Relaxed point defects in ScTaO4 (I41md)

Each is one defect in a periodic cell, named by the atoms that it adds and removes. Nearby atoms may have rearranged, and its site needn't be the most stable one. Unless it was free, the lattice is the bulk crystal's, which may come from another functional.

O in place of one Sc atom (O49Sc11Ta12, charge -4, atomic moments summing to 0.9 μB), loosely relaxed in r2SCAN:
72
Lattice="6.7284 -6.7284 0 3.3642 -3.3642 9.432 -3.3642 -10.0926 3.144" pbc="T T T"
Sc 3.359 -3.396 0.065
Ta 6.724 -6.789 0.161
O 5.713 -8.028 1.449
O 1.005 -1.308 1.449
O 0.01 -5.342 1.581
Ta -0.016 -3.083 1.584
Sc 3.619 -6.78 1.688
O 3.307 -8.81 1.77
O 3.398 -4.682 1.771
O -1.316 -9.885 3.048
O 5.391 -10.105 3.122
O 1.335 -3.375 3.129
O 1.315 -10.088 3.191
Ta 3.307 -10.128 3.197
Sc 0.043 -6.693 3.216
Ta 3.355 -3.393 3.18
O 2.062 -13.418 3.326
O 4.688 -13.405 3.337
O 2.094 -6.735 3.305
O 4.679 -6.627 3.402
O 3.365 -15.425 4.613
O 3.363 -11.418 4.718
O 3.376 -8.758 4.726
Ta 3.421 -6.729 4.704
Ta 3.374 -13.528 4.751
Sc 6.71 -10.079 4.779
O 3.332 -4.671 4.752
O 0.039 -12.178 4.909
Sc -0.27 -10.125 4.857
O -0.015 -8.028 4.914
O 0.031 -5.429 4.902
O 6.737 -8.1 4.968
O 2.03 -13.429 6.298
O 4.704 -13.412 6.286
Ta 0.037 -6.727 6.321
O 2.012 -6.721 6.329
O 4.691 -6.708 6.302
O 1.266 -10.104 6.443
Sc 3.319 -10.124 6.404
O 5.397 -10.113 6.436
O 8.008 -10.109 6.469
O -1.311 -9.998 6.571
O 6.668 -8.039 7.85
O 6.744 -14.765 7.887
Sc 3.373 -13.415 7.946
O -0.006 -12.125 7.88
O 6.719 -12.106 7.88
Ta -0.036 -10.095 7.867
Ta 6.679 -10.033 7.877
Sc 3.391 -6.747 7.945
O 3.379 -8.795 8.008
O 3.359 -11.354 8.069
O 3.378 -4.671 8.08
O 3.374 -15.389 8.174
Ta 3.373 -16.814 9.304
O 8.044 -9.92 9.314
O 5.413 -16.823 9.477
Sc 6.742 -13.456 9.53
O 1.364 -10.063 9.472
O 5.422 -10.077 9.458
Ta 3.384 -10.011 9.526
Sc -0.018 -13.432 9.6
O 2.066 -13.404 9.629
O 4.684 -13.398 9.615
O 2.079 -6.812 9.578
O 4.659 -6.818 9.594
Ta 3.375 -13.479 11.032
O 3.418 -11.376 10.996
Sc 6.753 -16.872 11.106
O 3.354 -15.448 11.064
O 6.707 -14.762 11.193
O -0.008 -12.172 11.21

O in place of one Ta atom (O49Sc12Ta11, charge -1), loosely relaxed in r2SCAN:
72
Lattice="6.7284 -6.7284 0 3.3642 -3.3642 9.432 -3.3642 -10.0926 3.144" pbc="T T T"
Sc 3.357 -3.371 0.022
Sc 3.404 -6.745 1.639
O -0.031 -5.44 1.551
Ta 0 -3.271 1.585
O 3.384 -4.667 1.696
O 3.391 -8.792 1.772
O 6.727 -8.188 1.766
O -1.197 -10.074 3.097
O 1.367 -10.089 3.134
Sc 6.725 -6.732 3.132
O 1.351 -3.45 3.143
O 5.386 -10.177 3.162
Ta 3.38 -10.115 3.202
Sc -0.01 -6.725 3.214
O 2.061 -13.489 3.275
O 4.654 -13.478 3.291
O 2.061 -6.728 3.322
O 4.655 -6.727 3.336
Ta 3.343 -13.564 4.732
O 3.341 -11.404 4.695
O 3.366 -8.75 4.731
Ta 3.35 -6.747 4.726
O 3.383 -4.701 4.657
O -0.03 -12.151 4.833
Sc -0.044 -10.073 4.778
Sc 6.708 -10.098 4.795
O 3.368 -15.376 4.901
O 0.015 -8.014 4.91
O 6.711 -8.039 4.882
O 0.026 -5.428 4.879
Ta -0.005 -13.45 6.215
O 2.008 -13.379 6.291
O 4.716 -13.373 6.298
Ta 6.706 -13.42 6.302
O 2.046 -6.653 6.315
O 4.685 -6.658 6.31
Sc 3.379 -10.167 6.378
O 5.42 -10.112 6.428
O -1.296 -10.078 6.474
O 1.294 -10.091 6.459
O 8.069 -10.082 6.477
O -0.028 -12.113 7.79
O 6.733 -12.113 7.841
O 6.682 -8.057 7.818
O 6.746 -14.785 7.871
Sc 3.383 -13.441 7.944
Ta 0.014 -10.052 7.861
Ta 6.746 -10.072 7.897
O 3.377 -15.508 8.025
O 3.338 -11.401 8.046
O 3.327 -8.81 8.019
Sc 3.352 -6.832 7.97
O 3.366 -4.447 8.074
O 3.366 -3.367 8.857
Sc 0.007 -13.447 9.286
Ta 3.363 -16.817 9.392
O 5.359 -10.098 9.419
O 7.924 -10.077 9.391
O 5.402 -16.887 9.45
Sc 6.72 -13.395 9.526
O 1.305 -10.181 9.455
Ta 3.367 -10.098 9.491
O 2.027 -13.46 9.628
O 4.678 -13.438 9.568
O 2.064 -6.707 9.575
O 4.661 -6.72 9.567
O 3.408 -15.49 10.969
Ta 3.363 -13.48 11.047
O 3.391 -11.433 10.986
Sc 6.727 -16.726 11.109
O 6.722 -14.746 11.153
O -0.001 -12.375 11.221

O in place of one Ta atom (O49Sc12Ta11, charge -3), loosely relaxed in r2SCAN:
72
Lattice="6.7284 -6.7284 0 3.3642 -3.3642 9.432 -3.3642 -10.0926 3.144" pbc="T T T"
O 0.051 -5.45 1.561
Ta 0.024 -3.331 1.594
Sc 3.404 -6.756 1.662
O 3.452 -4.679 1.716
O 3.427 -8.788 1.759
O 6.821 -8.285 1.978
O -1.196 -10.116 3.105
O 1.388 -10.088 3.13
Sc 0.008 -13.445 3.219
O 5.393 -10.251 3.151
Ta 3.378 -10.158 3.163
Sc 0 -6.745 3.212
O 1.398 -3.55 3.161
Ta 3.396 -3.401 3.177
O 2.059 -13.42 3.303
O 4.68 -13.442 3.331
O 2.088 -6.742 3.295
O 4.667 -6.738 3.319
Ta 3.349 -13.556 4.724
O 3.339 -11.399 4.715
Sc -0.056 -10.11 4.736
Sc 6.753 -10.1 4.727
O 3.403 -8.744 4.707
Ta 3.375 -6.725 4.739
O 3.399 -4.716 4.704
O 3.305 -15.368 4.923
O -0.036 -12.18 4.896
O 0.004 -8.036 4.876
O 6.723 -8.038 4.915
O 0.044 -5.444 4.873
Sc 3.376 -16.8 6.297
Ta 6.712 -13.461 6.292
O 2.026 -13.358 6.325
O 4.728 -13.399 6.288
Sc 3.331 -10.116 6.335
O 2.04 -6.759 6.269
O 4.697 -6.677 6.304
O 1.3 -10.08 6.44
O 5.402 -10.123 6.378
O 7.989 -10.08 6.402
O -1.285 -10.033 6.46
O 6.76 -14.771 7.843
O -0.03 -12.095 7.818
O 6.707 -12.119 7.806
Ta 6.678 -10.074 7.773
O 6.717 -8.068 7.837
Ta 0.008 -10.085 7.855
O 3.345 -15.507 8.02
Sc 3.41 -13.439 7.965
O 3.395 -11.38 8.027
O 3.421 -8.794 7.996
Sc 3.344 -6.762 7.954
O 2.992 -4.672 7.977
O 9.439 -10.783 9.235
O 8.047 -10.251 9.296
Ta 3.391 -16.793 9.413
O 5.388 -16.739 9.375
O 5.45 -10.068 9.41
O 1.388 -10.014 9.37
Sc 6.709 -13.42 9.516
Ta 3.374 -10.072 9.452
O 2.079 -13.504 9.575
O 4.69 -13.444 9.583
Sc 0.002 -13.333 9.6
O 2.078 -6.763 9.611
O 4.67 -6.716 9.564
O 0.013 -11.989 10.878
O 3.399 -15.502 10.989
O 3.388 -11.428 10.957
Sc 6.747 -16.866 11.085
O 6.727 -14.731 11.132
Ta 3.29 -13.467 11.067

O in place of one Ta atom (O49Sc12Ta11, charge -5), loosely relaxed in r2SCAN:
72
Lattice="6.7284 -6.7284 0 3.3642 -3.3642 9.432 -3.3642 -10.0926 3.144" pbc="T T T"
Sc 3.345 -3.366 0.101
Sc 3.374 -6.731 1.622
O -0.012 -5.453 1.612
Ta -0.037 -3.315 1.619
O 3.379 -8.794 1.765
O 6.727 -8.229 1.836
O 3.393 -4.65 1.771
O 1.351 -10.118 3.116
Sc 6.731 -6.73 3.12
Ta 3.313 -10.152 3.166
O 5.358 -10.206 3.182
O -1.185 -9.954 3.175
Sc -0.029 -6.788 3.219
O 1.356 -3.472 3.197
Ta 3.348 -3.367 3.225
O 2.033 -13.421 3.329
O 4.652 -13.434 3.35
O 2.039 -6.745 3.322
O 4.649 -6.744 3.313
O 3.325 -11.38 4.739
O 3.323 -8.753 4.69
Ta 3.362 -6.735 4.722
O 3.397 -4.723 4.713
Ta 3.324 -13.515 4.753
Sc -0.021 -10.096 4.762
Sc 6.675 -10.102 4.813
O -0.047 -12.164 4.906
O 0.021 -8.023 4.934
O 6.782 -8.034 4.866
O 0.023 -5.439 4.872
O 3.329 -15.323 4.98
O 4.714 -6.899 6.209
Ta 6.728 -13.425 6.321
O 2.002 -13.333 6.338
O 4.735 -13.338 6.289
O 2.037 -6.701 6.285
Sc 3.394 -10.061 6.376
O 7.985 -10.094 6.414
O -1.295 -10.054 6.457
O 1.304 -10.074 6.473
O 5.411 -10.076 6.455
Sc 3.346 -3.398 6.585
O 4.28 -4.85 7.702
O 6.705 -14.766 7.842
O 6.727 -8.033 7.842
O -0.055 -12.099 7.861
O 6.727 -12.107 7.866
Ta 0.005 -10.116 7.874
Ta 6.819 -10.054 7.928
O 3.312 -15.494 8.031
Sc 3.437 -13.402 7.961
O 3.372 -11.344 8.025
O 3.351 -8.757 8.026
Sc 3.378 -6.656 7.965
O 2.905 -4.674 8.234
Ta 3.367 -16.817 9.395
O 5.368 -16.745 9.386
O 5.335 -10.057 9.422
O 1.328 -10.004 9.386
O 7.879 -10.032 9.439
Sc 6.682 -13.451 9.537
O 2.103 -13.308 9.47
Ta 3.358 -10.039 9.46
O 4.658 -13.443 9.629
O 2.039 -6.812 9.643
O 4.662 -6.795 9.65
O 0.022 -12.017 10.9
O 3.384 -15.496 10.977
Ta 3.162 -13.478 11.043
O 3.356 -11.42 10.968
Sc 6.72 -16.906 11.096
O 6.709 -14.753 11.154

O in place of one Ta atom (O49Sc12Ta11, charge -7), loosely relaxed in r2SCAN:
72
Lattice="6.7284 -6.7284 0 3.3642 -3.3642 9.432 -3.3642 -10.0926 3.144" pbc="T T T"
O 0.281 -5.389 1.346
Sc 3.276 -6.695 1.535
O 0.424 -1.411 1.543
Ta -0.015 -3.228 1.627
O 3.334 -8.738 1.686
O 3.365 -4.603 1.707
O 5.592 -11.172 3.02
Sc 6.625 -6.973 3.038
O 1.467 -10.057 3.081
Ta 3.741 -10.103 3.096
O -1.135 -10.015 3.059
O 5.478 -8.989 3.1
Sc -0.122 -6.379 3.143
Sc -0.039 -13.375 3.183
O 4.574 -6.61 3.232
O 1.377 -3.407 3.175
O 4.627 -13.584 3.296
O 2.036 -13.39 3.322
O 1.982 -6.654 3.295
O 3.444 -11.341 4.629
O 3.366 -8.704 4.634
Ta 3.34 -13.599 4.725
Sc 6.601 -10.052 4.71
Sc -0.002 -10.035 4.683
Ta 3.313 -6.696 4.662
O 3.395 -4.661 4.663
O -0.041 -7.954 4.799
O -0.01 -12.11 4.873
O 6.891 -7.986 4.922
O 3.28 -15.383 5.001
O 0.124 -5.372 4.961
O 2.031 -6.813 6.221
O 4.719 -6.742 6.183
Ta -0.004 -13.431 6.308
O 4.727 -13.361 6.258
O 2.009 -13.306 6.279
Sc 3.377 -10.063 6.28
O 8.001 -10.049 6.31
Ta 0.009 -6.742 6.263
O -1.312 -10.006 6.43
O 1.296 -10.008 6.4
O 5.412 -10.024 6.392
O 3.309 -4.776 7.74
O 6.769 -14.734 7.829
O 6.783 -12.082 7.774
O 0.004 -12.043 7.794
Ta -0.025 -10.07 7.816
Ta 6.879 -10.027 7.833
O 6.743 -7.989 7.797
O 3.301 -15.478 7.94
Sc 3.369 -13.417 7.941
O 3.341 -11.363 7.918
O 3.356 -8.766 7.924
Sc 3.391 -6.611 7.941
O 5.395 -16.626 9.334
O 5.363 -10.143 9.267
Ta 3.354 -16.712 9.366
O 1.355 -9.994 9.364
Ta 3.369 -10.029 9.35
O 7.886 -10.033 9.395
O 4.708 -13.393 9.494
Sc 6.716 -13.35 9.476
O 2.142 -13.39 9.567
O 2.068 -6.682 9.632
O 4.69 -6.741 9.559
Sc 0.039 -13.421 9.668
O 3.407 -15.435 10.942
O -0.121 -11.948 10.862
O 3.387 -11.33 10.95
Sc 6.682 -16.845 11.054
O 6.748 -14.671 11.082
Ta 3.415 -13.33 11.085

O in place of one Ta atom (O49Sc12Ta11, charge -2, atomic moments summing to 0.9 μB), loosely relaxed in r2SCAN:
72
Lattice="6.7284 -6.7284 0 3.3642 -3.3642 9.432 -3.3642 -10.0926 3.144" pbc="T T T"
Sc 3.354 -3.37 0.027
Sc 3.37 -6.75 1.625
O -0.036 -5.437 1.56
Ta -0.002 -3.276 1.596
O 3.379 -4.667 1.704
O 3.4 -8.802 1.771
O 6.733 -8.191 1.77
O -1.128 -10.071 3.118
O 1.406 -10.098 3.131
Sc 6.726 -6.733 3.125
Ta 3.359 -3.364 3.087
O 5.395 -10.186 3.16
Ta 3.384 -10.136 3.189
Sc -0.021 -6.733 3.212
O 1.358 -3.452 3.152
O 2.055 -13.473 3.289
O 4.649 -13.473 3.3
O 2.047 -6.732 3.332
O 4.648 -6.723 3.324
Ta 3.341 -13.555 4.745
O 3.349 -11.404 4.708
O 3.376 -8.749 4.721
Ta 3.355 -6.752 4.719
O 3.385 -4.704 4.665
O -0.02 -12.157 4.844
Sc -0.009 -10.079 4.764
Sc 6.704 -10.096 4.808
O 3.362 -15.366 4.913
O 0.017 -8.016 4.912
O 6.709 -8.033 4.876
O 0.019 -5.432 4.874
O 2.008 -13.378 6.302
O 4.721 -13.373 6.3
Ta 6.71 -13.419 6.302
O 2.043 -6.66 6.31
O 4.686 -6.669 6.304
Sc 3.391 -10.144 6.376
O 5.412 -10.106 6.427
O -1.292 -10.082 6.465
O 1.304 -10.089 6.468
O 8.052 -10.087 6.451
O -0.029 -12.114 7.802
O 6.734 -12.118 7.841
O 6.69 -8.052 7.819
O 6.743 -14.787 7.864
Ta 0.012 -10.057 7.855
Ta 6.769 -10.072 7.905
O 3.376 -15.508 8.019
Sc 3.394 -13.432 7.962
O 3.325 -11.387 8.039
O 3.313 -8.785 8.021
Sc 3.353 -6.786 7.971
O 3.368 -4.478 8.031
O 3.364 -3.367 8.839
Sc 0.008 -13.45 9.321
O 5.394 -16.876 9.445
Ta 3.364 -16.812 9.392
O 5.321 -10.09 9.412
O 7.855 -10.089 9.41
Sc 6.718 -13.406 9.524
O 1.292 -10.164 9.452
Ta 3.359 -10.082 9.48
O 2.049 -13.461 9.602
O 4.694 -13.437 9.568
O 2.069 -6.712 9.582
O 4.662 -6.732 9.575
O 3.401 -15.493 10.97
O 3.382 -11.428 10.983
Sc 6.72 -16.773 11.113
Ta 3.339 -13.47 11.055
O 6.739 -14.771 11.151
O -0.003 -12.344 11.178

O in place of one Ta atom (O49Sc12Ta11, charge -4, atomic moments summing to 0.9 μB), loosely relaxed in r2SCAN:
72
Lattice="6.7284 -6.7284 0 3.3642 -3.3642 9.432 -3.3642 -10.0926 3.144" pbc="T T T"
Sc 3.388 -6.727 1.629
O -0.005 -5.458 1.591
Ta -0.001 -3.306 1.633
O 3.401 -8.782 1.766
O 6.732 -8.21 1.769
O 3.399 -4.648 1.77
O -1.18 -10.071 3.118
O 1.369 -10.081 3.144
Sc 6.718 -6.738 3.12
Sc -0.011 -13.436 3.242
O 5.381 -10.191 3.173
Ta 3.35 -10.138 3.17
Sc -0.02 -6.736 3.233
O 1.353 -3.458 3.193
Ta 3.368 -3.376 3.214
O 2.036 -13.414 3.329
O 4.657 -13.421 3.341
O 2.048 -6.736 3.331
O 4.652 -6.728 3.322
Ta 3.337 -13.528 4.74
O 3.339 -11.384 4.72
O 3.371 -8.746 4.711
Ta 3.356 -6.725 4.731
O 3.388 -4.703 4.736
Sc -0.054 -10.091 4.766
Sc 6.679 -10.088 4.829
O -0.051 -12.158 4.918
O -0.018 -8.018 4.916
O 6.737 -8.023 4.87
O 0.043 -5.427 4.888
O 3.347 -15.339 4.951
Ta 6.713 -13.422 6.322
O 2.006 -13.345 6.336
O 4.729 -13.346 6.303
O 2.036 -6.756 6.291
O 4.698 -6.798 6.265
Sc 3.388 -10.122 6.366
O 7.995 -10.032 6.412
O -1.306 -10.061 6.469
O 1.296 -10.075 6.458
O 5.403 -10.096 6.457
O 6.759 -12.104 7.849
O 6.711 -8.021 7.846
O 4.057 -4.821 7.848
O 6.727 -14.764 7.85
O -0.032 -12.089 7.867
Ta 0.012 -10.078 7.864
Ta 6.807 -10.032 7.918
O 3.316 -15.498 8.016
Sc 3.418 -13.425 7.967
O 3.348 -11.378 8.044
O 3.36 -8.814 8.011
Sc 3.355 -6.829 7.988
O 2.72 -4.755 8.009
Ta 3.365 -16.798 9.396
O 5.368 -16.751 9.39
O 5.344 -10.069 9.425
O 7.892 -10.054 9.423
O 1.331 -10.026 9.395
O 2.11 -13.377 9.542
Sc 6.719 -13.426 9.536
Ta 3.366 -10.078 9.48
O 4.702 -13.444 9.594
O 2.067 -6.823 9.638
O 4.667 -6.81 9.63
Sc 0.001 -13.318 9.654
O 3.355 -15.486 10.978
O 0.003 -12.026 10.989
O 3.378 -11.418 10.995
Sc 6.718 -16.879 11.093
Ta 3.285 -13.45 11.052
O 6.711 -14.741 11.163

O in place of one Ta atom (O49Sc12Ta11, charge -6, atomic moments summing to 0.9 μB), loosely relaxed in r2SCAN:
72
Lattice="6.7284 -6.7284 0 3.3642 -3.3642 9.432 -3.3642 -10.0926 3.144" pbc="T T T"
O 0.226 -5.398 1.397
Sc 3.337 -6.696 1.543
Ta -0.006 -3.214 1.592
O 0.358 -1.396 1.616
O 3.302 -8.743 1.677
O 3.384 -4.61 1.702
O 5.522 -11.063 3.006
Sc 6.721 -6.822 3.049
O 1.454 -10.071 3.089
Ta 3.527 -10.117 3.091
O -1.134 -10.03 3.068
O 5.384 -9.134 3.148
Sc -0.028 -13.381 3.183
O 4.635 -6.708 3.241
Sc -0.049 -6.482 3.153
O 1.362 -3.421 3.166
O 4.651 -13.476 3.288
O 2.041 -13.38 3.302
O 2.029 -6.664 3.278
O 3.419 -4.68 4.642
Ta 3.339 -13.533 4.711
O 3.397 -11.345 4.654
Sc -0.008 -10.042 4.699
O 3.315 -8.708 4.657
Ta 3.341 -6.707 4.675
Sc 6.626 -10.053 4.75
O -0.024 -7.957 4.791
O -0.021 -12.116 4.867
O 6.88 -7.981 4.885
O 0.123 -5.383 4.924
O 3.32 -15.331 4.962
O 2.039 -6.794 6.212
O 4.73 -6.759 6.185
Ta -0.012 -13.434 6.304
O 2.01 -13.304 6.271
O 4.738 -13.342 6.253
Sc 3.384 -10.051 6.3
O 8.004 -10.046 6.319
Ta 0.013 -6.732 6.261
O -1.282 -9.976 6.425
O 1.307 -10.02 6.404
O 5.416 -10.029 6.397
O 3.336 -4.775 7.739
O 6.775 -14.731 7.819
O 6.779 -12.078 7.765
O -0.006 -12.049 7.786
Ta 0.01 -10.075 7.827
Ta 6.88 -10.028 7.849
O 6.75 -7.992 7.795
O 3.319 -15.472 7.944
Sc 3.383 -13.408 7.921
O 3.348 -11.359 7.939
O 3.364 -8.761 7.944
Sc 3.384 -6.607 7.929
O 5.398 -16.651 9.33
O 5.374 -10.113 9.293
Ta 3.372 -16.732 9.36
O 1.36 -9.989 9.358
Ta 3.388 -10.027 9.365
O 7.915 -10.049 9.385
O 2.128 -13.395 9.547
O 4.696 -13.395 9.498
Sc 6.702 -13.355 9.458
O 2.059 -6.667 9.626
O 4.68 -6.74 9.574
Sc 0.026 -13.423 9.662
O 3.397 -15.442 10.938
O -0.073 -11.96 10.874
Sc 6.7 -16.856 11.043
Ta 3.356 -13.357 11.044
O 3.388 -11.35 10.956
O 6.696 -14.681 11.059

Sc in place of one O atom (O47Sc13Ta12, charge +1), loosely relaxed in r2SCAN:
72
Lattice="6.7284 -6.7284 0 3.3642 -3.3642 9.432 -3.3642 -10.0926 3.144" pbc="T T T"
O 6.643 -8.093 1.5
O -0.034 -5.417 1.574
Ta -0.045 -3.41 1.581
Sc 3.454 -6.712 1.68
O 3.462 -8.796 1.773
O 3.38 -4.641 1.77
O 1.319 -10.118 3.047
O -1.338 -10.135 3.134
Sc 6.809 -6.876 3.138
O 1.304 -3.258 3.083
Sc -0.004 -13.429 3.249
Ta 3.361 -10.117 3.154
O 5.397 -10.141 3.163
Sc -0.015 -6.795 3.198
O 2.052 -6.79 3.196
Ta 3.306 -3.33 3.168
O 2.065 -13.482 3.268
O 4.655 -13.469 3.375
O 4.703 -6.596 3.414
O 3.327 -15.529 4.692
Ta 3.285 -13.499 4.731
O 3.291 -11.465 4.724
O 3.31 -8.797 4.681
O 3.09 -4.686 4.732
Sc 0.053 -10.101 4.756
Sc 6.754 -10.129 4.793
O 6.792 -8.03 4.847
Ta 3.152 -6.801 4.769
O 0.064 -12.133 4.879
O 0.074 -8.038 4.867
O 0.103 -5.451 4.862
O 4.762 -13.492 6.171
O 4.737 -6.707 6.199
Sc 3.367 -10.078 6.347
Ta 6.862 -6.895 6.347
Ta 0.019 -6.737 6.277
O 2.087 -13.593 6.43
O -1.274 -10.082 6.404
O 5.42 -10.111 6.411
O 2.029 -6.799 6.395
O 1.309 -10.048 6.46
O 7.981 -10.022 6.51
O 0 -12.082 7.843
O 6.617 -12.136 7.84
Ta 0.013 -10.041 7.841
O 6.658 -14.773 7.86
Sc 3.775 -13.291 7.934
Ta 6.64 -10.115 7.906
O 6.576 -8.1 7.938
Sc 3.5 -6.713 7.94
Sc 1.787 -15.153 7.983
O 3.368 -11.357 8.005
O 3.433 -8.786 8.029
O 3.391 -4.632 7.957
O 5.427 -16.842 9.445
O 2.098 -13.608 9.413
Ta 3.366 -10.07 9.443
O 8.06 -10.11 9.37
O 1.341 -10.048 9.385
Ta 3.348 -3.387 9.42
Sc 6.795 -13.438 9.529
Sc -0.102 -13.299 9.533
O 5.383 -10.146 9.497
O 2.101 -6.743 9.531
O 4.676 -6.726 9.65
O 4.735 -13.42 9.695
O 3.228 -11.478 10.943
O 3.346 -15.519 10.956
Ta 3.313 -13.513 10.996
Sc 6.82 -16.795 11.099
O 6.764 -14.761 11.156
O 0.034 -12.128 11.183

Sc in place of one O atom (O47Sc13Ta12, charge +3), loosely relaxed in r2SCAN:
72
Lattice="6.7284 -6.7284 0 3.3642 -3.3642 9.432 -3.3642 -10.0926 3.144" pbc="T T T"
O 6.63 -8.094 1.524
O -0.046 -5.401 1.583
Ta -0.08 -3.393 1.55
Sc 3.447 -6.715 1.655
O 3.451 -8.803 1.798
O 3.39 -4.641 1.783
Ta 3.357 -10.191 3.125
O -1.34 -10.145 3.127
O 1.321 -10.127 3.069
Sc 6.79 -6.873 3.146
O 1.299 -3.3 3.118
Ta 3.207 -3.306 3.144
Sc 0.004 -13.443 3.233
O 5.381 -10.142 3.157
Sc -0.048 -6.793 3.194
O 2.046 -6.789 3.223
O 2.063 -13.494 3.274
O 4.64 -13.486 3.374
O 4.679 -6.565 3.479
O 3.326 -15.541 4.697
Ta 3.286 -13.523 4.737
O 3.281 -11.477 4.727
O 3.328 -8.816 4.691
Ta 3.155 -6.927 4.723
O 3.22 -4.696 4.747
Sc 0.019 -10.09 4.759
Sc 6.688 -10.139 4.808
O 6.771 -8.039 4.846
O 0.107 -12.151 4.904
O 0.077 -8.043 4.862
O 0.093 -5.453 4.854
O 4.726 -6.631 6.142
O 4.774 -13.473 6.154
O 2.058 -6.754 6.342
Ta 0.04 -6.743 6.258
O -1.29 -10.082 6.417
Sc 3.348 -10.099 6.362
O 5.398 -10.109 6.423
O 1.3 -10.048 6.443
Ta 6.892 -6.921 6.351
O 2.146 -13.668 6.497
O 7.96 -10.028 6.506
O 6.682 -14.77 7.849
O -0.007 -12.094 7.828
O 6.542 -12.146 7.834
Ta 0.026 -10.036 7.833
Sc 3.89 -13.176 7.933
Ta 6.626 -10.122 7.908
O 6.525 -8.092 7.924
Sc 3.533 -6.7 7.914
Sc 1.852 -15.044 8.044
O 3.374 -11.328 8.014
O 3.42 -8.77 8.027
O 3.391 -4.63 7.951
O 5.425 -16.841 9.43
O 2.142 -13.572 9.402
O 1.341 -10.065 9.384
O 8.048 -10.128 9.364
Ta 3.352 -3.395 9.414
Sc 6.803 -13.419 9.516
Sc -0.132 -13.293 9.533
O 5.381 -10.127 9.504
Ta 3.352 -10.031 9.465
O 2.107 -6.735 9.506
O 4.755 -13.432 9.706
O 4.676 -6.693 9.671
O 3.356 -15.519 10.945
O 3.25 -11.473 10.942
Ta 3.338 -13.512 11.01
Sc 6.813 -16.821 11.1
O 6.772 -14.777 11.127
O 0.023 -12.14 11.187

Sc in place of one O atom (O47Sc13Ta12, charge +5), loosely relaxed in r2SCAN:
72
Lattice="6.7284 -6.7284 0 3.3642 -3.3642 9.432 -3.3642 -10.0926 3.144" pbc="T T T"
O 6.705 -7.901 1.542
O 3.345 -8.778 1.621
Sc 2.819 -6.872 1.629
O 0.03 -5.401 1.563
Sc 5.065 -5.231 1.597
Ta -0.078 -3.499 1.554
O 3.219 -4.71 1.695
O -1.315 -10.176 3.107
O 1.363 -10.025 3.135
Ta 3.359 -9.963 3.069
O 5.41 -9.982 3.099
O 4.687 -6.583 3.134
O 1.306 -3.255 3.132
Sc -0.084 -13.337 3.205
Ta 3.201 -3.256 3.194
Sc -0.031 -6.772 3.252
O 4.641 -13.51 3.376
Sc 6.799 -7.117 3.416
O 2.018 -6.693 3.431
O 2.135 -13.692 3.532
O 3.48 -8.642 4.629
O 3.393 -11.194 4.743
Ta 3.47 -6.641 4.714
O 3.438 -4.628 4.661
Ta 3.558 -13.013 4.825
Sc 6.661 -10.154 4.837
Sc 0.033 -10.063 4.794
O 0.128 -12.16 4.895
O -0.023 -8.025 4.911
O -0.069 -5.444 4.868
O 6.744 -8.137 5.048
O 2.13 -13.75 6.094
O 2.083 -6.738 6.217
O 4.712 -13.456 6.284
O 4.726 -6.756 6.278
Ta 0.12 -6.697 6.293
O 8.04 -10.092 6.444
Sc 3.376 -9.855 6.364
O -1.3 -10.115 6.458
O 5.434 -10.084 6.511
O 1.309 -10.033 6.454
O 6.747 -14.783 7.831
O 0.067 -12.096 7.774
O 3.35 -4.779 7.756
Sc 3.327 -13.588 7.918
O 6.803 -12.124 7.855
O 3.276 -11.437 7.907
Ta 6.764 -10.084 7.867
Ta 0.015 -10.008 7.855
O 6.75 -8.041 7.93
Sc 3.393 -6.829 7.906
O 3.369 -15.651 7.993
O 3.302 -8.814 8.103
Ta 3.491 -3.732 9.225
O 5.309 -10.152 9.292
O 5.417 -16.86 9.442
Sc 0.005 -13.327 9.436
Ta 3.267 -10.262 9.355
Ta 3.413 -16.82 9.522
O 4.665 -13.505 9.533
Sc 6.723 -13.509 9.46
O 1.29 -10.19 9.476
O 8.101 -9.998 9.543
O 2.084 -13.42 9.62
O 2.062 -6.699 9.571
O 4.628 -6.557 9.604
O 3.448 -15.468 11.006
Ta 3.432 -13.438 10.973
O 3.518 -11.417 11.004
Sc 6.679 -16.895 11.131
O 6.74 -14.778 11.256
O 0.015 -12.26 11.291
